Relaxed structures from a DFT study of SiMe3(NMe2) adsorbed on bare monoclinic WO3(001)

They can include metastable forms and reference structures, such as a clean host or a free molecule. Learned potentials proposed many of the starting structures, and made any amorphous part.

A slab (C5H15NO96SiW32), relaxed in r2SCAN+rVV10 with the first 64 atoms held:
150
Lattice="10.4162 0 0 -0.0416 10.4161 0 0 0 37" pbc="T T F"
O 4.424 1.112 5
O 9.318 1.441 5.007
O 9.612 6.32 5
O 4.089 6.649 5.007
W 4.149 1.048 6.661
W 9.277 1.123 6.662
O 8.126 4.812 6.746
O 2.88 4.854 6.699
W 4.048 6.331 6.662
W 9.336 6.256 6.661
O 2.897 10.02 6.746
O 8.067 10.062 6.699
O 2.665 2.281 6.782
O 5.561 5.127 6.781
O 7.852 7.489 6.782
O 0.332 10.335 6.781
O 7.856 2.3 7.171
O 0.109 2.528 7.24
O 5.28 2.561 7.194
O 0.368 5.108 7.168
O 2.628 7.508 7.171
O 5.297 7.737 7.24
O 0.051 7.769 7.194
O 5.555 10.316 7.168
W 1.564 3.659 7.407
W 6.673 3.763 7.408
W 6.751 8.867 7.407
W 1.444 8.971 7.408
O 9.296 0.739 8.964
O 3.805 1.02 8.976
O 4.067 5.947 8.964
O 8.992 6.228 8.976
O 1.916 3.687 9.095
O 6.723 4.072 9.104
O 7.103 8.895 9.095
O 1.494 9.28 9.104
W 4.215 0.994 10.665
W 9.344 1.102 10.664
O 0.459 2.131 10.727
O 5.624 2.179 10.667
O 8.207 2.538 10.728
O 0.05 4.708 10.725
W 9.402 6.202 10.665
W 4.115 6.31 10.664
O 5.646 7.339 10.727
O 0.395 7.387 10.667
O 2.978 7.746 10.728
O 5.237 9.916 10.725
O 3.039 2.491 11.233
O 5.211 4.751 11.222
O 2.626 5.152 11.223
O 8.226 7.699 11.233
O -0.018 9.959 11.222
O 7.813 10.36 11.223
W 1.601 3.622 11.293
W 6.707 3.693 11.293
O 7.883 5.107 11.284
W 6.788 8.83 11.293
W 1.478 8.902 11.293
O 2.654 10.315 11.284
O 4.554 1.029 12.857
O 9.432 1.367 12.868
O 9.741 6.237 12.857
O 4.203 6.575 12.868
O 6.746 3.258 12.98
O 1.197 3.589 12.986
O 1.499 8.454 12.974
O 6.402 8.782 12.991
W 9.461 0.913 14.548
W 4.147 0.977 14.545
O 3.068 4.713 14.546
W 4.232 6.125 14.549
O 8.253 9.919 14.548
O 2.723 2.14 14.594
O 8.341 4.677 14.645
O 5.744 5.084 14.624
W 9.368 6.189 14.565
O 3.085 9.87 14.572
O 0.516 10.292 14.619
O 7.927 7.322 14.68
O 7.972 2.081 15.109
O 5.302 2.487 15.129
O 0.507 5.13 15.098
O 2.738 7.295 15.103
O 0.068 7.702 15.134
O 5.672 10.326 15.102
O 0.135 2.44 15.187
W 6.823 3.511 15.169
W 1.544 3.61 15.177
O 5.319 7.647 15.181
W 1.593 8.722 15.18
W 6.728 8.819 15.18
O 3.771 0.893 16.65
O 9.463 0.515 16.722
O 4.179 5.768 16.721
O 1.941 3.623 16.872
O 6.91 3.898 16.864
O 7.126 8.817 16.872
O 1.655 9.085 16.881
O 9.199 6.096 16.955
W 4.222 0.976 18.314
O 5.729 2.037 18.338
W 9.521 0.844 18.415
W 4.254 6.044 18.423
O 0.544 2.027 18.594
O 5.329 9.911 18.577
O 8.38 2.313 18.659
W 9.417 6.168 18.684
O 5.632 7.246 18.674
O 3.086 7.545 18.686
O 0.443 7.326 18.796
O 3.225 2.395 18.94
O 0.185 4.669 18.919
O 5.362 4.648 18.963
W 6.876 3.452 19.079
O 2.816 5.026 19.127
O 8.196 7.539 19.066
W 6.765 8.799 19.144
O 0.167 9.918 19.09
O 8.009 10.218 19.069
O 2.849 10.259 19.068
W 1.646 3.514 19.177
O 8.027 4.904 19.208
W 1.731 8.758 19.197
O 6.646 2.998 20.695
O 1.542 3.238 20.842
H 1.33 6.276 20.83
O 6.437 8.812 20.805
H 9.746 8.473 20.856
O 1.817 8.595 20.877
H 6.592 5.943 20.984
H 9.256 3.283 21.152
N 9.657 6.373 21.287
C 0.646 6.037 21.638
C 9.384 7.797 21.625
H 8.313 7.958 21.728
H 0.737 4.975 21.841
C 6.806 5.787 22.04
C 9.071 3.578 22.186
H 6.174 4.969 22.392
Si 8.596 5.372 22.368
H 0.966 6.596 22.521
H 8.269 2.949 22.572
H 6.518 6.693 22.576
H 9.874 8.064 22.565
H 9.976 3.363 22.758
C 8.956 5.845 24.144
H 10.002 5.695 24.417
H 8.686 6.878 24.371
H 8.357 5.203 24.797

A slab (C5H15NO96SiW32), relaxed in r2SCAN+rVV10 with the first 64 atoms held:
150
Lattice="10.4162 0 0 -0.0416 10.4161 0 0 0 37" pbc="T T F"
O 4.424 1.112 5
O 9.318 1.441 5.007
O 9.612 6.32 5
O 4.089 6.649 5.007
W 4.149 1.048 6.661
W 9.277 1.123 6.662
O 8.126 4.812 6.746
O 2.88 4.854 6.699
W 4.048 6.331 6.662
W 9.336 6.256 6.661
O 2.897 10.02 6.746
O 8.067 10.062 6.699
O 2.665 2.281 6.782
O 5.561 5.127 6.781
O 7.852 7.489 6.782
O 0.332 10.335 6.781
O 7.856 2.3 7.171
O 0.109 2.528 7.24
O 5.28 2.561 7.194
O 0.368 5.108 7.168
O 2.628 7.508 7.171
O 5.297 7.737 7.24
O 0.051 7.769 7.194
O 5.555 10.316 7.168
W 1.564 3.659 7.407
W 6.673 3.763 7.408
W 6.751 8.867 7.407
W 1.444 8.971 7.408
O 9.296 0.739 8.964
O 3.805 1.02 8.976
O 4.067 5.947 8.964
O 8.992 6.228 8.976
O 1.916 3.687 9.095
O 6.723 4.072 9.104
O 7.103 8.895 9.095
O 1.494 9.28 9.104
W 4.215 0.994 10.665
W 9.344 1.102 10.664
O 0.459 2.131 10.727
O 5.624 2.179 10.667
O 8.207 2.538 10.728
O 0.05 4.708 10.725
W 9.402 6.202 10.665
W 4.115 6.31 10.664
O 5.646 7.339 10.727
O 0.395 7.387 10.667
O 2.978 7.746 10.728
O 5.237 9.916 10.725
O 3.039 2.491 11.233
O 5.211 4.751 11.222
O 2.626 5.152 11.223
O 8.226 7.699 11.233
O -0.018 9.959 11.222
O 7.813 10.36 11.223
W 1.601 3.622 11.293
W 6.707 3.693 11.293
O 7.883 5.107 11.284
W 6.788 8.83 11.293
W 1.478 8.902 11.293
O 2.654 10.315 11.284
O 4.554 1.029 12.857
O 9.432 1.367 12.868
O 9.741 6.237 12.857
O 4.203 6.575 12.868
O 6.753 3.259 12.979
O 1.202 3.595 12.986
O 1.507 8.458 12.974
O 6.404 8.789 12.992
W 4.144 0.99 14.545
W 9.475 0.921 14.55
O 2.718 2.147 14.595
O 3.079 4.718 14.561
O 5.755 5.089 14.617
W 4.246 6.13 14.551
W 9.366 6.201 14.564
O 3.086 9.876 14.592
O 8.261 9.927 14.559
O 0.524 10.299 14.62
O 8.343 4.683 14.668
O 7.925 7.329 14.68
O 7.974 2.081 15.116
O 5.298 2.495 15.11
O 0.512 5.144 15.088
O 2.743 7.294 15.116
O 0.069 7.711 15.116
O 5.671 10.339 15.097
O 0.135 2.455 15.179
W 6.827 3.509 15.172
W 1.545 3.628 15.177
O 5.321 7.659 15.173
W 1.601 8.721 15.188
W 6.728 8.837 15.173
O 9.505 0.537 16.735
O 3.781 0.924 16.658
O 4.234 5.772 16.729
O 1.923 3.649 16.877
O 6.876 3.869 16.873
O 9.233 6.125 16.942
O 7.118 8.844 16.866
O 1.635 9.066 16.893
W 4.167 0.981 18.338
W 9.565 0.857 18.43
W 4.3 6.051 18.432
O 5.721 2.025 18.464
O 0.555 2.056 18.621
O 5.311 9.921 18.567
O 8.399 2.334 18.685
W 9.366 6.182 18.676
O 5.657 7.264 18.69
O 3.111 7.568 18.676
O 3.219 2.438 18.915
O 0.443 7.308 18.902
O 0.169 4.701 18.971
O 5.366 4.655 19.009
O 8.212 7.601 18.994
W 6.885 3.419 19.108
O 8.003 4.933 19.112
O 2.816 5.077 19.113
W 6.762 8.863 19.129
O 0.17 9.922 19.114
O 2.819 10.273 19.06
O 8.008 10.265 19.058
W 1.648 3.579 19.182
W 1.726 8.704 19.218
O 6.756 3.077 20.762
O 1.608 3.295 20.845
H 7.038 6.514 20.845
O 6.463 8.87 20.796
H 9.091 8.484 20.926
O 1.876 8.567 20.895
H 9.491 3.326 21.189
H 1.754 5.902 21.326
N 9.101 6.397 21.393
C 7.663 6.125 21.643
H 7.488 5.054 21.712
C 9.392 7.814 21.728
H 0.041 7.947 21.89
C 9.558 3.581 22.247
C 1.437 5.766 22.36
Si 10.044 5.359 22.535
H 7.342 6.598 22.577
H 8.854 8.115 22.632
H 10.302 2.924 22.7
H 8.591 3.366 22.704
H 2.034 4.956 22.784
H 1.677 6.683 22.901
C 9.55 5.785 24.291
H 8.493 5.597 24.491
H 9.77 6.822 24.552
H 10.124 5.152 24.973

A slab (C5H15NO96SiW32), relaxed in r2SCAN+rVV10 with the first 64 atoms held:
150
Lattice="10.4162 0 0 -0.0416 10.4161 0 0 0 37" pbc="T T F"
O 4.424 1.112 5
O 9.318 1.441 5.007
O 9.612 6.32 5
O 4.089 6.649 5.007
W 4.149 1.048 6.661
W 9.277 1.123 6.662
O 8.126 4.812 6.746
O 2.88 4.854 6.699
W 4.048 6.331 6.662
W 9.336 6.256 6.661
O 2.897 10.02 6.746
O 8.067 10.062 6.699
O 2.665 2.281 6.782
O 5.561 5.127 6.781
O 7.852 7.489 6.782
O 0.332 10.335 6.781
O 7.856 2.3 7.171
O 0.109 2.528 7.24
O 5.28 2.561 7.194
O 0.368 5.108 7.168
O 2.628 7.508 7.171
O 5.297 7.737 7.24
O 0.051 7.769 7.194
O 5.555 10.316 7.168
W 1.564 3.659 7.407
W 6.673 3.763 7.408
W 6.751 8.867 7.407
W 1.444 8.971 7.408
O 9.296 0.739 8.964
O 3.805 1.02 8.976
O 4.067 5.947 8.964
O 8.992 6.228 8.976
O 1.916 3.687 9.095
O 6.723 4.072 9.104
O 7.103 8.895 9.095
O 1.494 9.28 9.104
W 4.215 0.994 10.665
W 9.344 1.102 10.664
O 0.459 2.131 10.727
O 5.624 2.179 10.667
O 8.207 2.538 10.728
O 0.05 4.708 10.725
W 9.402 6.202 10.665
W 4.115 6.31 10.664
O 5.646 7.339 10.727
O 0.395 7.387 10.667
O 2.978 7.746 10.728
O 5.237 9.916 10.725
O 3.039 2.491 11.233
O 5.211 4.751 11.222
O 2.626 5.152 11.223
O 8.226 7.699 11.233
O -0.018 9.959 11.222
O 7.813 10.36 11.223
W 1.601 3.622 11.293
W 6.707 3.693 11.293
O 7.883 5.107 11.284
W 6.788 8.83 11.293
W 1.478 8.902 11.293
O 2.654 10.315 11.284
O 4.554 1.029 12.857
O 9.432 1.367 12.868
O 9.741 6.237 12.857
O 4.203 6.575 12.868
O 6.741 3.252 12.976
O 1.201 3.593 12.987
O 1.51 8.46 12.977
O 6.389 8.801 12.988
W 4.148 0.993 14.549
W 4.238 6.126 14.549
W 9.466 0.921 14.55
O 2.72 2.135 14.604
O 3.062 4.72 14.553
O 8.32 4.675 14.621
O 5.743 5.082 14.617
W 9.338 6.2 14.553
O 7.911 7.345 14.608
O 3.092 9.881 14.61
O 8.249 9.931 14.558
O 0.512 10.291 14.621
O 7.97 2.086 15.117
O 5.295 2.491 15.118
O 0.484 5.128 15.121
O 2.743 7.293 15.118
O 0.07 7.7 15.126
O 5.668 10.334 15.122
O 0.132 2.444 15.18
W 6.822 3.511 15.182
W 1.537 3.625 15.179
O 5.322 7.649 15.181
W 1.596 8.72 15.177
W 6.724 8.833 15.178
O 9.459 0.548 16.737
O 3.822 0.947 16.739
O 4.234 5.734 16.726
O 9.016 6.148 16.75
O 1.954 3.599 16.868
O 6.868 3.87 16.884
O 7.143 8.807 16.867
O 1.659 9.098 16.876
W 9.507 0.848 18.436
W 4.17 0.956 18.428
W 4.281 6.051 18.421
W 9.366 6.168 18.443
O 5.636 2.089 18.634
O 0.419 7.318 18.561
O 5.664 7.267 18.64
O 5.351 9.936 18.629
O 0.47 2.07 18.665
O 8.316 2.315 18.682
O 0.17 4.731 18.659
O 3.099 7.527 18.651
O 3.085 2.344 19.066
O 5.388 4.704 19.075
O 2.823 5.023 19.094
O 8.059 4.963 19.121
O 8.27 7.554 19.072
W 1.67 8.677 19.148
O 0.17 9.915 19.06
O 2.841 10.178 19.142
O 8.009 10.225 19.092
W 6.893 3.473 19.181
W 1.603 3.579 19.176
W 6.784 8.786 19.157
O 6.868 3.189 20.848
O 1.331 3.538 20.845
H 9.889 6.428 20.77
O 1.622 8.348 20.809
O 6.47 8.748 20.82
H 7.211 6.283 21.264
H 9.901 9.549 21.485
H 9.657 4.988 21.79
C 9.835 6.067 21.827
H 8.255 10.016 21.954
H 0.413 6.254 22.232
C 7.488 6.218 22.326
C 9.239 9.736 22.332
H 7.443 5.158 22.602
N 8.813 6.745 22.561
H 9.689 0.165 22.894
H 6.744 6.767 22.899
Si 9.143 8.23 23.44
H 1.201 8.021 23.559
H 6.822 8.703 24.196
C 0.381 8.015 24.279
C 7.771 8.463 24.68
H 0.431 7.089 24.855
H 0.55 8.848 24.966
H 7.625 7.58 25.306
H 8.018 9.3 25.337

A slab (C5H15NO96SiW32), relaxed in r2SCAN+rVV10 with the first 64 atoms held:
150
Lattice="10.4162 0 0 -0.0416 10.4161 0 0 0 37" pbc="T T F"
O 4.424 1.112 5
O 9.318 1.441 5.007
O 9.612 6.32 5
O 4.089 6.649 5.007
W 4.149 1.048 6.661
W 9.277 1.123 6.662
O 8.126 4.812 6.746
O 2.88 4.854 6.699
W 4.048 6.331 6.662
W 9.336 6.256 6.661
O 2.897 10.02 6.746
O 8.067 10.062 6.699
O 2.665 2.281 6.782
O 5.561 5.127 6.781
O 7.852 7.489 6.782
O 0.332 10.335 6.781
O 7.856 2.3 7.171
O 0.109 2.528 7.24
O 5.28 2.561 7.194
O 0.368 5.108 7.168
O 2.628 7.508 7.171
O 5.297 7.737 7.24
O 0.051 7.769 7.194
O 5.555 10.316 7.168
W 1.564 3.659 7.407
W 6.673 3.763 7.408
W 6.751 8.867 7.407
W 1.444 8.971 7.408
O 9.296 0.739 8.964
O 3.805 1.02 8.976
O 4.067 5.947 8.964
O 8.992 6.228 8.976
O 1.916 3.687 9.095
O 6.723 4.072 9.104
O 7.103 8.895 9.095
O 1.494 9.28 9.104
W 4.215 0.994 10.665
W 9.344 1.102 10.664
O 0.459 2.131 10.727
O 5.624 2.179 10.667
O 8.207 2.538 10.728
O 0.05 4.708 10.725
W 9.402 6.202 10.665
W 4.115 6.31 10.664
O 5.646 7.339 10.727
O 0.395 7.387 10.667
O 2.978 7.746 10.728
O 5.237 9.916 10.725
O 3.039 2.491 11.233
O 5.211 4.751 11.222
O 2.626 5.152 11.223
O 8.226 7.699 11.233
O -0.018 9.959 11.222
O 7.813 10.36 11.223
W 1.601 3.622 11.293
W 6.707 3.693 11.293
O 7.883 5.107 11.284
W 6.788 8.83 11.293
W 1.478 8.902 11.293
O 2.654 10.315 11.284
O 4.554 1.029 12.857
O 9.432 1.367 12.868
O 9.741 6.237 12.857
O 4.203 6.575 12.868
O 6.749 3.263 12.976
O 1.206 3.607 13.014
O 1.514 8.476 12.979
O 6.377 8.809 12.985
O 8.236 9.927 14.549
W 9.437 0.938 14.556
W 4.198 1.02 14.561
O 2.709 2.131 14.605
O 3.058 4.714 14.595
O 5.726 5.085 14.63
W 4.245 6.179 14.562
W 9.344 6.255 14.554
O 7.881 7.343 14.572
O 8.321 4.692 14.657
O 3.086 9.903 14.661
O 0.482 10.289 14.658
W 1.544 3.627 15.04
O 7.96 2.09 15.111
O 0.135 2.463 15.14
O 5.3 2.502 15.088
O 0.488 5.104 15.127
O 2.728 7.291 15.097
O 0.068 7.698 15.098
O 5.661 10.333 15.134
W 6.843 3.562 15.193
O 5.313 7.658 15.179
W 1.617 8.763 15.185
W 6.745 8.842 15.176
O 9.443 0.614 16.74
O 4.231 5.763 16.729
O 8.985 6.204 16.719
O 3.845 1.012 16.761
O 1.946 3.514 16.885
O 6.845 3.876 16.901
O 7.178 8.81 16.855
O 1.656 9.059 16.897
W 9.44 0.863 18.449
W 4.285 6.098 18.424
W 9.33 6.188 18.41
W 4.19 0.939 18.452
O 0.21 4.756 18.528
O 5.651 7.336 18.586
O 5.405 9.993 18.598
O 8.258 2.313 18.705
W 1.641 3.559 18.72
O 0.383 7.32 18.672
O 0.415 2.132 18.803
O 5.575 2.16 18.772
O 3.068 7.492 18.75
O 2.835 4.962 19.018
O 0.196 9.963 19.031
O 3.011 2.331 19.124
O 8.25 7.547 19.088
O 8.039 10.213 19.133
O 5.424 4.803 19.154
O 8.123 4.963 19.153
W 1.628 8.698 19.2
W 6.779 8.775 19.184
O 2.884 10.156 19.152
W 6.864 3.511 19.255
H 1.349 5.893 20.483
H 1.721 0.862 20.772
O 6.45 8.744 20.842
O 6.909 3.254 20.928
O 1.265 3.85 20.851
O 1.588 8.434 20.875
C 0.983 5.224 21.251
H 10.322 5.333 21.391
H 0.16 0.915 21.592
C 1.228 1.109 21.709
H 3.994 2.819 21.791
Si 1.597 2.827 22.236
H 1.494 5.451 22.185
H 1.597 0.418 22.47
H 9.265 2.609 22.481
C 3.376 3.141 22.634
H 3.596 4.197 22.802
H 9.046 4.18 23.245
C 9.532 3.202 23.356
H 3.699 2.583 23.515
N 0.559 3.338 23.485
H 9.103 2.714 24.238
H 0.542 5.221 24.455
C 0.941 4.204 24.581
H 2.024 4.27 24.666
H 0.551 3.815 25.529

A slab (C5H15NO96SiW32), relaxed in r2SCAN+rVV10 with the first 64 atoms held:
150
Lattice="10.4162 0 0 -0.0416 10.4161 0 0 0 37" pbc="T T F"
O 4.424 1.112 5
O 9.318 1.441 5.007
O 9.612 6.32 5
O 4.089 6.649 5.007
W 4.149 1.048 6.661
W 9.277 1.123 6.662
O 8.126 4.812 6.746
O 2.88 4.854 6.699
W 4.048 6.331 6.662
W 9.336 6.256 6.661
O 2.897 10.02 6.746
O 8.067 10.062 6.699
O 2.665 2.281 6.782
O 5.561 5.127 6.781
O 7.852 7.489 6.782
O 0.332 10.335 6.781
O 7.856 2.3 7.171
O 0.109 2.528 7.24
O 5.28 2.561 7.194
O 0.368 5.108 7.168
O 2.628 7.508 7.171
O 5.297 7.737 7.24
O 0.051 7.769 7.194
O 5.555 10.316 7.168
W 1.564 3.659 7.407
W 6.673 3.763 7.408
W 6.751 8.867 7.407
W 1.444 8.971 7.408
O 9.296 0.739 8.964
O 3.805 1.02 8.976
O 4.067 5.947 8.964
O 8.992 6.228 8.976
O 1.916 3.687 9.095
O 6.723 4.072 9.104
O 7.103 8.895 9.095
O 1.494 9.28 9.104
W 4.215 0.994 10.665
W 9.344 1.102 10.664
O 0.459 2.131 10.727
O 5.624 2.179 10.667
O 8.207 2.538 10.728
O 0.05 4.708 10.725
W 9.402 6.202 10.665
W 4.115 6.31 10.664
O 5.646 7.339 10.727
O 0.395 7.387 10.667
O 2.978 7.746 10.728
O 5.237 9.916 10.725
O 3.039 2.491 11.233
O 5.211 4.751 11.222
O 2.626 5.152 11.223
O 8.226 7.699 11.233
O -0.018 9.959 11.222
O 7.813 10.36 11.223
W 1.601 3.622 11.293
W 6.707 3.693 11.293
O 7.883 5.107 11.284
W 6.788 8.83 11.293
W 1.478 8.902 11.293
O 2.654 10.315 11.284
O 4.554 1.029 12.857
O 9.432 1.367 12.868
O 9.741 6.237 12.857
O 4.203 6.575 12.868
O 6.742 3.273 12.977
O 1.212 3.596 13.017
O 1.509 8.487 12.98
O 6.391 8.799 12.986
W 4.252 0.997 14.569
W 9.411 0.986 14.565
O 2.722 2.134 14.643
O 3.047 4.726 14.622
W 4.223 6.232 14.572
W 9.393 6.235 14.562
O 7.905 7.34 14.614
O 8.23 9.94 14.575
O 8.304 4.703 14.675
O 5.697 5.079 14.667
O 3.071 9.918 14.68
O 0.455 10.286 14.696
W 1.584 3.6 15.02
O 7.954 2.109 15.105
O 5.308 2.486 15.103
O 0.478 5.08 15.123
O 2.729 7.316 15.093
O 0.08 7.686 15.111
O 5.658 10.305 15.124
O 0.143 2.453 15.157
W 6.822 3.609 15.209
O 5.327 7.652 15.187
W 1.597 8.811 15.201
W 6.798 8.813 15.191
O 8.997 6.193 16.75
O 9.422 0.628 16.773
O 3.85 1.008 16.789
O 4.213 5.777 16.754
O 1.941 3.516 16.913
O 6.836 3.879 16.93
O 7.176 8.811 16.888
O 1.646 9.064 16.924
W 4.278 6.105 18.443
W 9.338 6.183 18.434
W 4.19 0.941 18.475
W 9.438 0.873 18.475
O 0.19 4.735 18.575
O 5.671 7.317 18.603
O 5.384 9.977 18.634
O 8.279 2.34 18.737
W 1.65 3.559 18.718
O 0.405 7.302 18.676
O 0.438 2.113 18.817
O 5.591 2.147 18.775
O 3.087 7.519 18.77
O 2.815 4.985 19.033
O 8.278 7.567 19.105
O 0.17 9.95 19.053
O 3.033 2.35 19.155
O 5.399 4.789 19.167
O 8.097 4.986 19.171
W 1.623 8.704 19.198
W 6.788 8.773 19.187
O 2.858 10.178 19.167
O 8.016 10.236 19.153
W 6.858 3.519 19.255
H 1.343 5.886 20.515
H 1.738 0.862 20.797
O 6.461 8.726 20.846
O 6.891 3.261 20.93
O 1.272 3.844 20.878
O 1.579 8.434 20.873
C 0.978 5.212 21.279
H 10.315 5.316 21.416
H 0.184 0.896 21.63
C 1.25 1.104 21.738
H 4.005 2.831 21.85
H 1.482 5.445 22.215
Si 1.6 2.827 22.262
H 1.633 0.417 22.497
H 9.271 2.581 22.489
C 3.373 3.153 22.682
H 3.584 4.211 22.849
H 9.032 4.152 23.249
C 9.526 3.178 23.366
N 0.55 3.324 23.508
H 3.687 2.602 23.57
H 9.091 2.688 24.244
H 0.508 5.209 24.476
C 0.915 4.195 24.606
H 1.997 4.27 24.701
H 0.521 3.804 25.552
